Relaxed structures from a DFT study of these cases:
- an N dangling bond (backed by three Ga) with S in place of the N near the interface of Al2O3 on Al0.25Ga0.75N(0001)
- an N dangling bond (backed by three Ga) near the interface of Al2O3 on Al0.25Ga0.75N(0001)

They can include metastable forms and reference structures, such as a clean host or a free molecule. Learned potentials proposed many of the starting structures, and made any amorphous part.

A periodic cell (Al71Ga56H3N74O79S, charge +1, net moment 1 μB), relaxed in r2SCAN:
284
Lattice="11.4785 0 0 -0.4415 11.47 0 -0.3357 -0.4538 23.5157" pbc="T T T"
N 3.546 0.869 0.018
N 2.554 4.023 0.124
N 10.919 4.832 0.106
N 7.826 5.494 0.078
N 0.811 10.037 0.058
N 8.673 2.402 0.179
N 4.705 6.298 0.208
N 6.908 8.574 0.184
N 3.948 9.323 0.246
N 6.546 0.133 0.336
N 1.735 7.059 0.272
N 10.025 7.854 0.319
N 9.081 10.896 0.335
N 5.589 3.161 0.469
Ga 2.301 2.197 0.739
Al 5.183 1.348 0.821
Ga 10.393 3.082 0.76
Ga 7.409 3.752 0.782
Ga 4.274 4.538 0.837
Ga 1.2 5.248 0.804
Ga 9.554 6.033 0.816
Ga 6.53 6.764 0.798
Al 3.474 7.58 0.848
Ga 2.56 10.603 0.758
Ga 10.928 11.213 0.814
Al 8.279 0.705 0.908
Ga 0.352 8.315 0.851
Ga 8.64 9.077 0.907
Al 5.663 9.809 0.87
N 5.168 1.361 2.73
N 2.162 2.162 2.695
N 10.505 2.968 2.698
N 7.406 3.727 2.749
N 6.514 6.79 2.748
N 3.389 7.553 2.734
N 2.545 10.66 2.719
N 10.942 11.352 2.742
N 8.235 0.674 2.78
N 4.304 4.493 2.773
N 1.229 5.293 2.755
N 9.602 6.012 2.767
N 0.386 8.292 2.791
N 8.715 9.08 2.822
N 5.655 9.879 2.755
Ga 0.36 1.687 3.33
Al 6.509 0.157 3.378
Al 3.43 0.911 3.366
Ga 8.738 2.457 3.388
Ga 5.633 3.183 3.353
Ga 2.528 3.971 3.369
Ga 10.94 4.747 3.39
Ga 7.83 5.513 3.393
Ga 4.746 6.295 3.383
Al 1.675 7.035 3.381
Ga 10.063 7.802 3.394
Ga 6.946 8.57 3.423
Ga 3.862 9.356 3.359
Ga 0.806 10.098 3.402
Ga 9.157 10.877 3.407
N 6.521 0.165 5.264
N 3.397 0.886 5.268
N 0.309 1.714 5.293
N 8.784 2.465 5.331
N 5.641 3.205 5.297
N 2.536 3.968 5.307
N 10.923 4.698 5.342
N 7.808 5.541 5.332
N 4.791 6.311 5.327
N 1.66 7.026 5.274
N 10.031 7.831 5.339
N 3.835 9.38 5.304
N 0.823 10.117 5.341
N 6.986 8.554 5.367
N 9.171 10.829 5.351
Ga 8.286 0.668 5.944
Ga 5.172 1.417 5.918
Ga 7.414 3.726 5.933
Ga 4.315 4.499 5.904
Ga 9.606 6.02 5.935
Al 6.527 6.801 5.928
Ga 3.42 7.575 5.927
Ga 0.344 8.318 5.944
Al 8.732 9.077 5.942
Ga 5.628 9.855 5.932
Al 2.545 10.621 5.936
Ga 11.388 -0.088 5.962
Ga 2.088 2.181 5.953
Al 10.507 2.949 5.954
Ga 1.217 5.25 5.961
N 4.269 4.489 7.837
N 6.533 6.802 7.807
N 8.753 9.092 7.832
N 2.565 10.599 7.83
N -0.058 -0.056 7.916
N 8.287 0.698 7.894
N 5.16 1.437 7.86
N 2.056 2.221 7.924
N 10.502 2.897 7.86
N 7.441 3.692 7.878
N 1.251 5.22 7.929
N 9.619 6.006 7.87
N 3.429 7.617 7.872
N 0.347 8.309 7.887
N 5.583 9.867 7.872
Ga 5.629 3.229 8.443
Ga 4.756 6.295 8.418
Ga 6.503 0.184 8.509
Ga 3.394 0.914 8.514
Al 0.331 1.681 8.547
Al 8.752 2.441 8.469
Al 2.572 3.963 8.482
Ga 10.908 4.713 8.511
Ga 7.841 5.519 8.474
Ga 1.677 7.048 8.512
Ga 10.058 7.789 8.512
Ga 6.963 8.612 8.451
Al 3.854 9.371 8.478
Ga 0.805 10.089 8.539
Ga 9.196 10.877 8.508
N 8.782 2.46 10.35
N 4.766 6.277 10.332
N 5.608 3.265 10.375
N 2.655 3.974 10.389
N 7.814 5.533 10.419
N 6.938 8.691 10.381
N 3.854 9.408 10.369
N 6.463 0.198 10.467
N 3.368 0.884 10.48
N 0.305 1.675 10.492
N 10.879 4.692 10.479
N 1.692 7.025 10.482
N 10.062 7.758 10.455
N 0.846 10.042 10.5
N 9.214 10.879 10.45
Ga 7.411 3.711 10.91
Ga 1.238 5.196 10.889
Ga 5.127 1.507 11.022
Al 10.463 2.925 11.042
Al 4.386 4.559 10.976
Ga 6.501 6.857 10.96
Ga 3.493 7.593 10.976
Ga 8.746 9.103 11.004
Al 5.595 9.901 10.99
Ga 8.281 0.679 11.069
Ga 2.085 2.223 11.06
Ga 0.339 8.255 11.144
Al 2.55 10.592 11.105
Ga -0.062 -0.189 11.188
Ga 9.544 6.008 11.167
H 8.313 0.689 12.603
O 7.352 3.366 12.743
O 4.763 4.771 12.728
O 1.176 4.99 12.721
O 6.588 7.331 12.726
O 5.332 9.896 12.727
O 4.743 2.021 12.839
O 3.864 7.468 12.779
O 9.059 8.958 12.826
O 10.42 2.975 12.867
O 2.582 10.77 12.896
O 1.87 2.418 12.984
O 9.014 6.116 12.996
O 0.237 7.879 13.043
O -0.253 10.724 12.993
Al 5.701 3.393 13.598
Al 8.144 7.641 13.55
Al 8.779 2.849 13.732
Al 0.525 3.562 13.661
Al 5.31 8.285 13.69
Al 3.991 6.016 13.797
Al 0.847 6.38 13.774
Al 4.159 10.73 13.818
Al 10.566 9.181 13.948
Al 3.325 2.165 13.965
Al 1.139 11.148 14.176
O 8.697 1.289 14.622
O -0.351 5.365 14.598
O 2.407 6.171 14.657
O 6.959 8.565 14.748
O 5.561 0.389 14.796
O 4.131 3.57 14.793
Al 9.352 5.717 14.769
O 5.097 6.766 14.918
O 4.229 9.303 14.857
O 3.112 0.674 14.964
O 9.045 3.959 15.036
O 9.623 7.611 14.983
O 0.439 0.797 15.064
O 6.683 2.917 15.069
O 0.752 9.65 15.123
O 9.473 10.191 15.121
Al 10.164 0.441 15.257
Al 7.05 1.095 15.42
O 0.85 3.355 15.401
O 7.549 5.875 15.47
Al 7.995 9.547 15.837
Al 6.51 7.233 15.993
Al 7.519 4.158 16.123
Al 4.524 0.741 16.311
Al -0.121 4.748 16.327
Al 2.347 6.357 16.419
O 7.27 11.02 16.405
Al 0.529 1.932 16.533
Al 4.344 3.88 16.526
Al 4.021 9.032 16.544
O 2.508 8.103 16.748
O 10.3 1.28 16.788
O 9.743 5.703 16.82
Al 0.986 9.126 16.775
O 0.738 6.137 16.898
Al 9.652 7.489 16.892
O 6.138 1.347 17.024
O 3.793 2.27 17.024
O 7.986 8.168 16.971
O 5.929 4.498 17.11
O 5.312 7.963 17.209
O 3.26 5.105 17.278
O 10.805 8.795 17.312
O 3.939 10.669 17.287
O -0.217 3.414 17.553
O 8.464 3.72 17.649
Al 7.155 0.298 17.918
Al 9.594 2.4 17.948
O 1.517 1.302 17.972
O 1.565 9.82 18.368
Al 9.061 5.27 18.541
Al 3.099 2.179 18.62
O 8.457 1.141 18.656
Al 5.893 4.637 18.888
O 9.713 7.136 18.87
Al 5.062 7.61 18.927
Al 10.254 9.212 18.986
Al 1.5 -0.102 19.128
O 5.888 10.729 19.087
O 2.089 3.573 19.182
Al 2.921 5.214 19.209
O 8.658 10.039 19.197
Al 4.072 10.587 19.197
O -0.654 10.935 19.225
O 4.797 3.255 19.32
Al 0.248 3.391 19.343
O 4.649 5.941 19.265
O 3.736 8.745 19.26
O 1.678 6.555 19.358
O 3.411 0.583 19.47
O 10.545 2.072 19.488
O 10.599 4.849 19.503
Al 1.943 8.362 19.521
Al 9.811 0.409 19.575
O 7.488 5.135 19.555
Al -0.194 6.583 19.692
Al 7.089 9.62 19.725
O 6.488 8.02 19.799
O 0.116 8.438 19.957
O 1.644 -0.375 21.004
Al 5.169 2.901 21.011
O 3.056 5.026 21.135
O 0.559 3.605 21.203
O 3.996 10.53 21.177
O 9.15 0.525 21.268
O 2.051 8.565 21.344
O 6.575 1.995 21.368
Al 3.227 0.388 21.542
O 3.511 2.256 21.478
O 8.88 3.748 21.471
O 5.744 4.616 21.455
Al 7.546 5.031 21.51
O 10.794 6.298 21.454
O 7.209 9.664 21.5
O 7.992 6.82 21.605
O 4.814 7.539 21.591
O 9.997 9.206 21.614
Al 0.477 9.506 21.618
Al 10.557 4.473 21.696
Al 6.608 7.982 21.746
Al 8.254 2.032 21.799
Al 2.245 3.57 21.755
Al 4.451 5.802 21.857
Al 3.67 8.918 21.89
Al 9.602 7.465 22.005
Al 8.716 10.399 22.027
H 6.217 -0.322 22.825
H 1.361 6.637 22.767
S 0.019 1.217 23.212

A periodic cell (Al71Ga56H3N74O79S, charge +2), relaxed in r2SCAN:
284
Lattice="11.4785 0 0 -0.4415 11.47 0 -0.3357 -0.4538 23.5157" pbc="T T T"
N 3.541 0.872 0.022
N 2.552 4.026 0.13
N 10.916 4.837 0.111
N 7.822 5.498 0.104
N 0.81 10.041 0.063
N 8.664 2.409 0.183
N 4.704 6.298 0.22
N 6.904 8.58 0.192
N 3.944 9.325 0.249
N 6.54 0.142 0.34
N 1.731 7.062 0.276
N 10.021 7.857 0.327
N 9.078 10.9 0.339
N 5.583 3.169 0.417
Ga 2.299 2.2 0.735
Al 5.186 1.386 0.804
Ga 10.384 3.089 0.758
Ga 7.366 3.743 0.757
Ga 4.295 4.515 0.818
Ga 1.2 5.25 0.803
Ga 9.552 6.035 0.817
Ga 6.524 6.77 0.797
Al 3.471 7.582 0.848
Ga 2.56 10.609 0.757
Ga 10.926 11.216 0.812
Al 8.273 0.709 0.905
Ga 0.35 8.319 0.851
Ga 8.637 9.082 0.908
Al 5.656 9.819 0.868
N 5.164 1.367 2.736
N 2.157 2.165 2.697
N 10.5 2.972 2.701
N 3.385 7.557 2.737
N 2.541 10.661 2.721
N 10.939 11.356 2.744
N 8.233 0.678 2.782
N 7.395 3.73 2.762
N 4.3 4.494 2.782
N 1.224 5.297 2.758
N 9.599 6.017 2.776
N 6.51 6.797 2.758
N 0.382 8.296 2.795
N 8.713 9.085 2.827
N 5.651 9.882 2.757
Ga 0.357 1.689 3.326
Ga 5.622 3.179 3.344
Al 6.503 0.16 3.371
Al 3.426 0.913 3.361
Ga 8.736 2.458 3.381
Ga 2.519 3.972 3.36
Ga 10.938 4.75 3.389
Ga 7.828 5.519 3.384
Ga 4.738 6.299 3.374
Al 1.67 7.039 3.379
Ga 10.062 7.809 3.391
Ga 6.942 8.579 3.42
Ga 3.858 9.361 3.354
Ga 0.804 10.101 3.399
Ga 9.156 10.882 3.403
N 6.518 0.168 5.264
N 3.396 0.888 5.268
N 0.306 1.716 5.293
N 8.779 2.47 5.333
N 5.64 3.208 5.301
N 2.536 3.97 5.306
N 10.921 4.701 5.345
N 7.807 5.54 5.333
N 4.787 6.31 5.324
N 1.657 7.029 5.276
N 10.028 7.833 5.342
N 3.833 9.381 5.305
N 0.82 10.119 5.343
N 6.983 8.557 5.368
N 9.168 10.833 5.352
Ga 8.283 0.669 5.935
Ga 5.167 1.418 5.913
Ga 2.087 2.182 5.949
Ga 7.411 3.727 5.931
Ga 4.311 4.501 5.901
Ga 9.607 6.024 5.931
Al 6.522 6.805 5.92
Ga 3.415 7.578 5.922
Ga 0.342 8.322 5.941
Al 8.729 9.082 5.937
Ga 5.623 9.857 5.925
Al 2.543 10.623 5.934
Ga 11.387 -0.085 5.957
Al 10.507 2.951 5.952
Ga 1.215 5.253 5.959
N 4.269 4.488 7.836
N 6.532 6.799 7.803
N 8.753 9.09 7.835
N 2.565 10.598 7.828
N -0.058 -0.058 7.917
N 8.287 0.696 7.892
N 5.16 1.436 7.86
N 2.056 2.22 7.921
N 10.5 2.896 7.862
N 7.442 3.691 7.88
N 1.25 5.218 7.927
N 9.618 6.005 7.87
N 3.43 7.615 7.867
N 0.347 8.308 7.887
N 5.585 9.866 7.872
Ga 5.627 3.228 8.442
Ga 4.754 6.293 8.417
Ga 6.962 8.608 8.448
Ga 6.502 0.184 8.5
Ga 3.391 0.913 8.514
Al 0.333 1.68 8.548
Al 8.755 2.44 8.464
Al 2.57 3.961 8.482
Ga 10.91 4.712 8.512
Ga 7.841 5.518 8.475
Ga 1.677 7.045 8.511
Ga 10.061 7.788 8.513
Al 3.852 9.369 8.475
Ga 0.807 10.087 8.539
Ga 9.199 10.877 8.497
N 4.769 6.274 10.33
N 8.781 2.447 10.354
N 5.608 3.263 10.371
N 2.656 3.971 10.388
N 7.817 5.529 10.418
N 6.941 8.687 10.378
N 3.856 9.405 10.364
N 9.221 10.872 10.45
N 6.465 0.198 10.466
N 3.368 0.882 10.478
N 0.306 1.671 10.492
N 10.88 4.688 10.477
N 1.695 7.022 10.477
N 10.065 7.752 10.454
N 0.848 10.036 10.498
Ga 7.408 3.708 10.911
Ga 1.241 5.193 10.891
Ga 8.28 0.671 11.042
Ga 5.121 1.508 11.026
Al 10.469 2.922 11.047
Al 4.386 4.556 10.981
Ga 6.501 6.85 10.964
Ga 3.494 7.592 10.977
Ga 8.746 9.095 11.008
Al 5.592 9.895 10.992
Ga 2.087 2.221 11.068
Ga 0.344 8.251 11.149
Al 2.553 10.588 11.107
Ga -0.052 -0.19 11.193
Ga 9.546 6.001 11.178
H 8.332 0.603 12.595
O 7.353 3.35 12.736
O 4.77 4.769 12.729
O 1.182 4.991 12.718
O 6.596 7.339 12.723
O 5.331 9.903 12.726
O 4.742 2.019 12.836
O 3.873 7.468 12.775
O 9.068 8.95 12.822
O 10.419 2.978 12.867
O 2.581 10.764 12.893
O 1.871 2.42 12.984
O 9.013 6.106 13
O 0.241 7.872 13.04
O -0.252 10.724 12.991
Al 5.702 3.386 13.605
Al 8.152 7.637 13.56
Al 8.778 2.864 13.739
Al 0.524 3.571 13.668
Al 5.316 8.291 13.695
Al 3.999 6.019 13.797
Al 0.855 6.377 13.779
Al 4.155 10.735 13.825
Al 3.324 2.161 13.969
Al 10.577 9.174 13.958
Al 1.145 11.142 14.179
O 8.698 1.268 14.565
O -0.346 5.352 14.591
O 2.417 6.168 14.655
O 6.966 8.567 14.747
O 5.565 0.392 14.795
O 4.144 3.558 14.797
Al 9.358 5.713 14.783
O 5.108 6.77 14.913
O 4.234 9.305 14.859
O 3.12 0.663 14.959
O 9.051 3.954 15.049
O 9.627 7.608 14.978
O 0.449 0.791 15.067
O 6.705 2.912 15.062
O 0.748 9.638 15.116
O 9.476 10.189 15.113
Al 10.172 0.439 15.24
Al 7.055 1.089 15.416
O 0.861 3.353 15.403
O 7.55 5.872 15.473
Al 8 9.55 15.839
Al 6.516 7.235 15.997
Al 7.518 4.156 16.134
Al 4.531 0.742 16.318
Al -0.111 4.747 16.33
Al 2.355 6.359 16.419
O 7.282 11.03 16.4
Al 0.531 1.933 16.535
Al 4.34 3.876 16.533
Al 4.027 9.034 16.548
O 2.515 8.105 16.744
O 10.284 1.305 16.756
O 9.749 5.702 16.814
Al 0.988 9.118 16.773
O 0.739 6.151 16.879
Al 9.656 7.487 16.898
O 6.146 1.35 17.02
O 3.795 2.267 17.033
O 7.99 8.169 16.969
O 5.928 4.485 17.118
O 5.316 7.961 17.211
O 3.258 5.104 17.279
O 10.804 8.797 17.309
O 3.946 10.67 17.289
O -0.212 3.417 17.556
O 8.466 3.724 17.655
Al 7.159 0.301 17.919
Al 9.595 2.403 17.948
O 1.516 1.307 17.974
O 1.564 9.816 18.365
Al 9.064 5.271 18.542
Al 3.109 2.182 18.637
O 8.464 1.139 18.654
Al 5.888 4.624 18.9
O 9.712 7.128 18.865
Al 5.062 7.606 18.929
Al 10.259 9.222 18.981
Al 1.504 -0.101 19.124
O 5.892 10.727 19.085
O 2.089 3.576 19.19
Al 2.92 5.216 19.215
O 8.661 10.037 19.206
Al 4.075 10.586 19.201
O -0.652 10.941 19.215
O 4.794 3.247 19.35
Al 0.25 3.391 19.347
O 4.648 5.937 19.268
O 3.737 8.743 19.263
O 1.674 6.556 19.356
O 3.407 0.575 19.47
O 10.546 2.074 19.486
O 10.599 4.849 19.511
Al 1.942 8.363 19.521
Al 9.814 0.411 19.578
O 7.487 5.135 19.555
Al -0.196 6.585 19.695
Al 7.09 9.618 19.729
O 6.487 8.018 19.804
O 0.11 8.44 19.957
O 1.637 -0.377 21.005
Al 5.165 2.898 21.057
O 3.054 5.029 21.144
O 0.554 3.605 21.209
O 3.994 10.53 21.181
O 9.157 0.527 21.273
O 6.59 1.989 21.336
O 2.047 8.562 21.346
Al 3.219 0.386 21.541
O 3.489 2.249 21.472
O 8.879 3.755 21.478
O 5.749 4.625 21.46
Al 7.546 5.033 21.488
O 10.792 6.303 21.459
O 7.209 9.662 21.506
O 7.988 6.817 21.616
O 4.812 7.54 21.6
O 9.998 9.207 21.624
Al 0.474 9.506 21.619
Al 10.557 4.479 21.694
Al 6.604 7.983 21.747
Al 8.26 2.035 21.794
Al 2.24 3.571 21.756
Al 4.45 5.803 21.864
Al 3.665 8.919 21.891
Al 9.6 7.468 22.011
Al 8.715 10.4 22.028
H 6.212 -0.315 22.829
H 1.356 6.642 22.771
S 0.011 1.222 23.216

A periodic cell (Al71Ga56H3N74O79S), relaxed in r2SCAN:
284
Lattice="11.4785 0 0 -0.4415 11.47 0 -0.3357 -0.4538 23.5157" pbc="T T T"
N 3.538 0.866 0.018
N 5.561 3.183 0.05
N 2.55 4.028 0.13
N 10.927 4.844 0.124
N 7.83 5.501 0.076
N 0.817 10.039 0.068
N 8.67 2.409 0.157
N 4.711 6.3 0.208
N 6.908 8.588 0.188
N 6.543 0.155 0.321
N 1.738 7.064 0.282
N 10.029 7.857 0.333
N 3.947 9.323 0.258
N 9.084 10.9 0.336
Al 5.198 1.453 0.731
Ga 2.302 2.204 0.727
Ga 7.317 3.732 0.695
Ga 10.374 3.096 0.756
Ga 4.33 4.485 0.778
Ga 1.214 5.249 0.813
Ga 9.548 6.03 0.82
Ga 6.53 6.768 0.788
Ga 2.569 10.614 0.763
Ga 10.931 11.218 0.812
Al 8.278 0.719 0.889
Al 3.482 7.573 0.851
Ga 0.357 8.319 0.858
Ga 8.641 9.083 0.908
Al 5.66 9.833 0.864
N 5.172 1.392 2.678
N 2.159 2.169 2.692
N 10.501 2.977 2.697
N 7.388 3.73 2.697
N 4.311 4.494 2.738
N 6.514 6.8 2.745
N 3.39 7.558 2.739
N 2.548 10.667 2.725
N 10.942 11.359 2.744
N 8.235 0.683 2.767
N 1.231 5.301 2.765
N 9.601 6.018 2.774
N 0.387 8.299 2.8
N 8.715 9.089 2.825
N 5.655 9.892 2.752
Al 6.498 0.182 3.347
Al 3.444 0.927 3.34
Ga 0.36 1.697 3.321
Ga 5.631 3.194 3.329
Ga 2.544 3.979 3.349
Ga 8.721 2.476 3.361
Ga 10.942 4.752 3.386
Ga 7.822 5.504 3.367
Ga 4.746 6.286 3.362
Al 1.677 7.041 3.383
Ga 10.061 7.808 3.392
Ga 6.943 8.579 3.415
Ga 3.865 9.362 3.352
Ga 0.809 10.107 3.401
Ga 9.153 10.889 3.399
N 6.518 0.177 5.247
N 3.402 0.894 5.255
N 0.309 1.721 5.291
N 8.78 2.475 5.317
N 5.641 3.213 5.286
N 2.539 3.975 5.3
N 10.923 4.704 5.344
N 7.806 5.544 5.32
N 4.791 6.314 5.318
N 1.661 7.033 5.28
N 10.031 7.838 5.341
N 3.836 9.386 5.304
N 0.823 10.125 5.345
N 9.169 10.838 5.349
N 6.985 8.561 5.365
Ga 8.281 0.679 5.93
Ga 5.172 1.428 5.907
Ga 2.092 2.188 5.941
Al 10.503 2.954 5.945
Ga 7.412 3.733 5.923
Ga 4.316 4.505 5.895
Ga 9.602 6.024 5.926
Al 6.527 6.805 5.917
Ga 3.425 7.58 5.922
Ga 0.344 8.325 5.942
Al 8.731 9.085 5.936
Ga 5.629 9.867 5.921
Al 2.548 10.631 5.928
Ga 11.387 -0.08 5.957
Ga 1.219 5.253 5.955
N 4.269 4.494 7.835
N 6.533 6.807 7.803
N 8.753 9.097 7.831
N 2.567 10.606 7.828
N -0.058 -0.05 7.917
N 8.285 0.705 7.888
N 5.159 1.444 7.857
N 2.056 2.226 7.92
N 10.5 2.901 7.857
N 7.44 3.698 7.875
N 1.251 5.224 7.929
N 9.618 6.01 7.867
N 3.432 7.623 7.873
N 0.347 8.315 7.889
N 5.584 9.875 7.868
Ga 5.628 3.235 8.443
Ga 4.758 6.298 8.418
Ga 6.962 8.617 8.446
Ga 6.502 0.192 8.506
Ga 3.394 0.921 8.513
Al 0.331 1.687 8.544
Al 8.751 2.447 8.466
Al 2.572 3.967 8.481
Ga 10.907 4.717 8.508
Ga 7.84 5.522 8.473
Ga 1.679 7.052 8.51
Ga 10.057 7.792 8.511
Al 3.855 9.378 8.476
Ga 0.807 10.095 8.538
Ga 9.195 10.884 8.503
N 4.768 6.278 10.336
N 8.78 2.465 10.351
N 5.606 3.27 10.379
N 2.655 3.978 10.391
N 7.814 5.535 10.421
N 6.939 8.697 10.379
N 3.856 9.414 10.371
N 9.216 10.883 10.449
N 6.462 0.205 10.467
N 3.368 0.89 10.483
N 0.305 1.681 10.495
N 10.877 4.695 10.48
N 1.694 7.029 10.483
N 10.062 7.758 10.457
N 0.851 10.045 10.503
Ga 7.408 3.713 10.921
Ga 1.237 5.199 10.891
Ga 5.125 1.513 11.032
Al 10.461 2.929 11.05
Al 4.385 4.561 10.988
Ga 6.504 6.863 10.963
Ga 3.496 7.597 10.977
Ga 8.748 9.107 11.004
Al 5.596 9.907 10.994
Ga 8.281 0.683 11.069
Ga 2.085 2.229 11.07
Ga 0.341 8.256 11.147
Al 2.554 10.598 11.114
Ga -0.059 -0.184 11.188
Ga 9.542 6.008 11.178
H 8.312 0.687 12.603
O 4.749 4.765 12.747
O 1.17 4.992 12.721
O 6.602 7.339 12.728
O 5.341 9.905 12.733
O 7.343 3.364 12.754
O 3.877 7.477 12.78
O 9.071 8.959 12.826
O 4.738 2.024 12.851
O 10.412 2.975 12.875
O 2.594 10.782 12.909
O 1.873 2.425 12.991
O 9.009 6.105 13.009
O 0.238 7.874 13.048
O -0.242 10.727 12.991
Al 5.696 3.388 13.627
Al 8.162 7.643 13.559
Al 0.517 3.569 13.675
Al 5.326 8.29 13.699
Al 8.767 2.848 13.753
Al 3.994 6.029 13.803
Al 0.842 6.373 13.786
Al 4.171 10.736 13.836
Al 3.322 2.17 13.989
Al 10.578 9.19 13.952
Al 1.146 11.155 14.187
O 8.697 1.28 14.628
O -0.358 5.343 14.594
O 2.412 6.168 14.653
O 5.555 0.399 14.818
O 4.147 3.548 14.838
Al 9.34 5.701 14.799
O 6.97 8.56 14.755
O 5.107 6.771 14.919
O 4.247 9.304 14.868
O 3.107 0.689 14.994
O 9.61 7.6 14.986
O 0.449 0.801 15.064
O 6.69 2.912 15.087
O 9.033 3.949 15.058
O 0.754 9.646 15.118
O 9.481 10.194 15.121
Al 10.176 0.447 15.265
Al 7.052 1.086 15.441
O 0.87 3.354 15.407
O 7.528 5.849 15.521
Al 8.007 9.545 15.846
Al 6.516 7.233 16.012
Al 7.502 4.137 16.182
Al -0.109 4.744 16.335
Al 4.52 0.756 16.357
Al 2.36 6.355 16.422
O 7.272 11.012 16.413
Al 0.565 1.929 16.56
Al 4.351 3.87 16.582
Al 4.035 9.033 16.559
O 2.522 8.103 16.732
O 10.322 1.288 16.786
O 9.751 5.696 16.816
Al 0.995 9.114 16.771
O 0.739 6.156 16.866
Al 9.655 7.479 16.909
O 6.155 1.342 17.042
O 7.991 8.167 16.978
O 3.818 2.272 17.122
O 5.931 4.426 17.226
O 5.316 7.948 17.22
O 3.266 5.116 17.289
O 10.81 8.789 17.298
O 3.957 10.664 17.299
O -0.199 3.416 17.558
O 8.49 3.708 17.668
Al 7.167 0.293 17.938
O 1.528 1.316 17.994
Al 9.617 2.393 17.956
O 1.569 9.805 18.358
O 8.492 1.118 18.644
Al 9.069 5.256 18.555
Al 3.251 2.231 18.796
O 9.723 7.132 18.86
Al 5.067 7.582 18.941
Al 5.882 4.548 19.047
Al 10.277 9.218 18.974
Al 1.526 -0.093 19.107
O 5.906 10.707 19.092
O 2.098 3.592 19.204
Al 2.922 5.219 19.245
O 8.678 10.021 19.198
Al 4.091 10.572 19.218
O -0.635 10.933 19.194
Al 0.269 3.387 19.348
O 4.644 5.921 19.3
O 3.743 8.732 19.258
O 1.678 6.561 19.353
O 3.416 0.533 19.475
O 10.557 2.074 19.494
O 4.77 3.201 19.525
O 10.622 4.857 19.493
Al 1.947 8.364 19.525
Al 9.84 0.402 19.573
O 7.519 5.127 19.575
Al -0.19 6.583 19.695
Al 7.11 9.599 19.723
O 6.496 8.005 19.802
O 0.118 8.437 19.957
O 1.626 -0.397 20.997
O 6.683 2.001 21.213
O 0.548 3.606 21.211
O 3.042 5.04 21.173
O 3.995 10.519 21.192
O 9.202 0.514 21.266
O 3.387 2.205 21.44
Al 5.199 2.86 21.405
O 5.781 4.679 21.427
O 2.053 8.554 21.351
Al 3.192 0.369 21.541
O 8.918 3.768 21.483
Al 7.576 5.046 21.512
O 10.805 6.305 21.46
O 7.227 9.661 21.496
O 8.011 6.839 21.61
O 4.819 7.554 21.596
O 10.014 9.206 21.628
Al 0.478 9.498 21.624
Al 10.573 4.485 21.718
Al 8.301 2.036 21.766
Al 2.228 3.564 21.76
Al 6.615 7.985 21.753
Al 4.46 5.814 21.855
Al 3.668 8.915 21.906
Al 9.616 7.471 22.019
Al 8.73 10.398 22.028
H 6.231 -0.317 22.81
H 1.366 6.637 22.777
S 0.011 1.224 23.221
